Relaxed structures: amorphous SiO2/HfO2 with an oxide layer of 50% Be and 50% Sr

Each slab has the added oxide between SiO2 below and HfO2 above. Learned potentials melted, quenched and relaxed it. DFT then relaxed only its middle, for up to 12 steps.

A slab (Be4Hf24O104Si24Sr4), relaxed in r2SCAN:
160
Lattice="10.5 0 0 0 10.5 0 0 0 28" pbc="T T F"
O 7.371 4.934 5.132
O 4.651 5.591 5.104
O 2.756 3.813 5.34
O 6.246 7.569 5.319
O 1.428 1.684 5.379
O 9.384 2.866 5.374
O 9.777 0.232 5.644
Si 6.162 5.963 5.621
O 4.251 1.66 5.806
Si 10.389 1.69 5.948
Si 3.29 5.213 5.923
O 2.093 6.323 5.935
O 6.211 10.37 5.945
Si 2.782 2.344 6.028
O 6.855 2.518 5.984
Si 8.045 3.649 5.96
O 8.3 8.687 6.092
O 0.492 8.458 6.282
Si 6.706 8.83 6.265
Si 5.757 1.38 6.419
Si 9.676 9.382 6.527
Si 1.117 7.121 6.974
O 6.214 5.723 7.227
O 8.59 4.231 7.4
O 3.717 4.89 7.453
O 10.267 6.33 7.46
O 10.495 1.789 7.579
O 2.528 2.356 7.647
O 6.161 8.542 7.762
O 5.701 1.542 8.032
O 9.468 9.701 8.098
Si 9.78 4.975 8.226
O 2.06 7.514 8.245
O 0.676 4.146 8.264
Si 5.046 5.304 8.258
Si 1.121 2.605 8.421
O 5.434 4.002 9.093
Si 6.028 2.498 9.318
O 5.2 6.648 9.294
Si 6.008 8.083 9.256
Si 9.119 9.013 9.548
O 7.569 2.559 9.707
O 9.346 5.315 9.727
Si 1.559 7.903 9.727
O 10.439 8.074 9.833
O 7.612 8.243 9.772
O 1.269 2.045 9.943
O 2.37 9.274 9.942
O 5.122 9.239 10.064
O 5.201 1.912 10.598
O 9.03 10.147 10.709
O 2.162 6.837 10.761
Si 3.668 9.604 10.831
Be 7.943 2.825 11.141
O 3.168 0.611 11.305
Si 9.576 5.056 11.314
Si 1.744 1.418 11.369
O 9.197 3.542 11.677
O 0.562 5.258 11.9
O 0.687 0.365 12.026
O 8.677 6.151 12.077
Si 5.481 2.069 12.199
Si 1.842 6.185 12.208
O 3.905 8.784 12.184
Si 9.725 10.17 12.241
O 6.999 2.575 12.338
Sr 6.808 9.452 12.271
O 1.941 2.631 12.439
O 9.73 8.562 12.565
O 2.978 5.124 12.677
O 4.495 3.125 12.926
O 5.302 0.679 13.009
O 8.729 0.476 13.185
Si 2.993 3.607 13.214
Si 8.969 7.253 13.263
O 1.747 7.274 13.368
O 7.507 7.705 13.683
Sr 8.813 2.829 14.04
Hf 3.791 9.729 13.968
O 9.862 6.579 14.431
O 5.461 9.201 14.649
O 2.742 3.528 14.841
O 3.316 0.791 15.061
Sr 5.847 6.936 15.071
O 6.762 3.312 15.242
Hf 0.946 7.569 15.186
O 10.392 9.234 15.185
Sr 6.241 0.903 15.423
Be 3.433 2.223 15.409
O 2.808 8.643 15.395
O 4.253 2.637 16.637
O 7.474 6.011 16.611
O 1.662 6.07 16.572
O 8.4 0.863 16.716
Hf 6.604 4.184 16.928
O 4.66 5.415 16.869
O 1.176 0.614 16.969
Hf 9.844 9.939 16.952
Hf 2.808 4.242 17.084
Hf 2.706 9.728 17.149
O 0.904 3.598 17.303
O 4.738 10.349 17.276
O 8.521 3.66 17.396
O 0.935 8.514 17.41
O 8.8 8.444 17.724
Be 9.95 4.074 18.02
O 6.082 8.059 18.084
Be 5.841 9.585 18.131
O 6.326 2.674 18.321
Hf 8.032 6.801 18.317
O 3.181 8.03 18.303
Hf 1.326 6.845 18.404
Hf 4.596 1.588 18.477
Hf 8.281 1.865 18.505
Hf 4.687 6.672 18.5
Hf 1.124 1.889 18.57
O 2.959 2.894 18.683
O 9.948 5.731 18.677
O 9.908 0.385 18.908
O 2.867 5.504 18.876
O 6.439 0.213 18.989
O 2.841 0.345 18.955
O 6.395 5.53 18.98
O 9.947 2.92 19.145
O 1.158 1.468 20.598
O 4.653 1.467 20.592
O 8.162 1.47 20.59
O 1.159 6.717 20.595
O 4.656 6.718 20.595
O 8.159 6.721 20.592
O 1.157 4.195 20.788
O 4.654 4.196 20.784
O 8.156 4.198 20.785
O 1.159 9.444 20.786
O 4.655 9.446 20.79
O 8.158 9.45 20.787
Hf 2.906 0.064 21.084
Hf 6.406 0.063 21.078
Hf 9.91 0.066 21.079
Hf 2.905 5.316 21.08
Hf 6.405 5.315 21.078
Hf 9.906 5.315 21.078
Hf 1.156 2.731 22.18
Hf 4.654 2.73 22.173
Hf 8.156 2.729 22.173
Hf 1.157 7.98 22.178
Hf 4.656 7.979 22.179
Hf 8.158 7.982 22.175
O 6.407 1.44 22.543
O 9.907 1.44 22.55
O 2.906 6.69 22.55
O 6.408 6.691 22.547
O 9.907 6.692 22.546
O 2.908 1.441 22.552
O 2.906 3.882 22.606
O 6.403 3.879 22.599
O 9.904 3.881 22.604
O 2.905 9.131 22.61
O 6.407 9.131 22.603
O 9.907 9.133 22.604

A slab (Be4Hf24O104Si24Sr4), relaxed in r2SCAN:
160
Lattice="10.5 0 0 0 10.5 0 0 0 29" pbc="T T F"
O 0.847 8.879 5.478
O 0.932 1.259 5.694
O 0.265 6.257 5.805
O 2.784 7.264 5.82
Si 1.23 7.497 6.248
Si 0.783 10.255 6.329
O 1.045 3.868 6.399
O 5.348 8.243 6.43
O 8.918 4.305 6.467
O 4.71 5.647 6.558
Si 10.377 4.962 6.712
Si 4.135 7.156 6.677
Si 1.398 2.364 6.823
O 9.794 10.191 6.925
O 8.168 1.87 7.049
O 2.973 2.084 7.124
O 4.761 0.127 7.215
O 6.418 3.913 7.245
O 2.071 10.156 7.347
Si 7.937 3.423 7.422
O 7.31 9.97 7.43
Si 5.804 9.42 7.498
Si 8.584 0.428 7.672
Si 3.33 0.616 7.754
Si 5.347 4.935 7.874
O 1.03 7.616 7.878
O 0.608 2.029 8.204
O 3.703 7.353 8.236
O 10.328 5.417 8.274
O 4.253 4.157 8.783
O 5.888 6.121 8.896
O 8.192 3.64 8.995
Si 0.256 6.779 9.043
O 5.713 8.797 9.002
O 9.165 0.664 9.194
Si 4.938 7.411 9.293
O 3.46 0.611 9.361
Si 0.001 1.488 9.588
O 1.599 6.447 9.989
O 9.684 7.424 10.046
Si 4.25 3.873 10.342
O 1.174 0.731 10.416
Si 7.381 3.252 10.44
O 10.132 2.685 10.542
Si 2.717 1.173 10.67
O 7.224 1.722 10.712
O 3.19 2.721 10.665
O 4.091 7.451 10.688
O 5.809 3.838 10.806
Si 2.819 6.472 11.029
O 3.621 5.063 11.249
O 8.257 4.088 11.563
Si 9.347 7.83 11.616
O 0.374 4.718 11.815
O 7.765 7.35 11.806
Si 9.777 3.521 11.858
O 9.737 9.312 12.01
O 3.067 0.754 12.195
Sr 8.155 0.52 12.456
O 2.143 6.699 12.5
O 10.141 6.983 12.793
Si 0.773 5.831 12.908
O 9.778 2.613 13.167
O 5.488 6.978 13.275
Si 7.156 7.08 13.288
Sr 4.902 4.371 13.49
Si 3.119 1.627 13.604
O 2.584 3.172 13.642
O 4.719 1.858 13.914
O 7.657 5.798 14.201
O 7.688 8.326 14.212
Sr 0.858 9.057 14.189
O 0.874 5.16 14.336
O 7.275 1.383 14.447
Be 1.425 3.756 14.536
O 2.212 0.79 14.622
Si 4.646 7.291 14.699
O 3.906 8.7 14.858
O 3.657 6.002 14.951
Si 5.841 1.54 15.123
Sr 8.645 3.243 15.156
Be 1.03 1.442 15.37
O 0.036 0.333 15.735
O 0.85 2.971 15.783
O 6.055 3.073 15.837
O 5.814 7.139 15.8
Hf 8.088 7.194 15.801
O 10.055 7.46 15.905
O 5.278 0.333 15.977
Be 4.529 9.536 16.069
Be 3.142 5.722 16.369
O 1.857 5.676 17.213
O 7.357 8.346 17.3
O 4.099 2.506 17.45
O 7.052 5.558 17.398
O 9.384 2.087 17.533
O 4.324 5.521 17.477
O 4.425 8.751 17.478
O 9.74 5.291 17.578
Hf 0.157 0.153 17.682
Hf 5.539 3.828 17.663
O 1.675 9.274 17.747
Hf 0.394 3.545 17.837
Hf 0.344 7.187 17.822
Hf 5.739 7.199 17.89
O 9.699 8.923 17.943
O 1.433 1.636 18.197
O 7.072 3.482 18.918
O 7.148 0.195 19.016
Hf 3.162 8.91 19.033
Hf 3.156 2.112 19.089
Hf 8.303 5.39 19.094
Hf 2.976 5.537 19.139
Hf 8.125 8.959 19.137
Hf 8.234 1.826 19.193
O 1.844 3.87 19.198
O 1.848 7.212 19.279
O 3.877 0.244 19.549
O 9.628 6.998 19.517
O 7.057 7.153 19.476
O 9.685 0.315 19.611
O 9.607 3.692 19.593
O 4.415 3.852 19.586
O 4.381 7.192 19.555
O 3.189 1.973 21.243
O 8.436 1.972 21.239
O 3.184 5.465 21.245
O 8.433 5.465 21.247
O 3.187 8.964 21.246
O 8.435 8.962 21.245
O 0.461 1.968 21.44
O 5.712 1.967 21.435
O 0.459 5.467 21.448
O 5.71 5.466 21.442
O 0.461 8.964 21.443
O 5.711 8.965 21.44
Hf 4.599 0.217 21.729
Hf 9.849 0.216 21.727
Hf 4.595 3.716 21.728
Hf 9.846 3.716 21.732
Hf 4.596 7.214 21.729
Hf 9.846 7.216 21.735
Hf 1.933 1.967 22.827
Hf 7.183 1.967 22.824
Hf 1.932 5.465 22.832
Hf 7.181 5.465 22.83
Hf 1.932 8.965 22.83
Hf 7.181 8.964 22.828
O 3.226 0.218 23.199
O 8.475 0.219 23.194
O 3.224 3.716 23.201
O 8.475 3.715 23.204
O 3.224 7.215 23.2
O 8.473 7.216 23.205
O 0.786 0.217 23.253
O 6.036 0.218 23.253
O 0.784 3.715 23.259
O 6.034 3.715 23.253
O 0.783 7.218 23.263
O 6.033 7.217 23.256
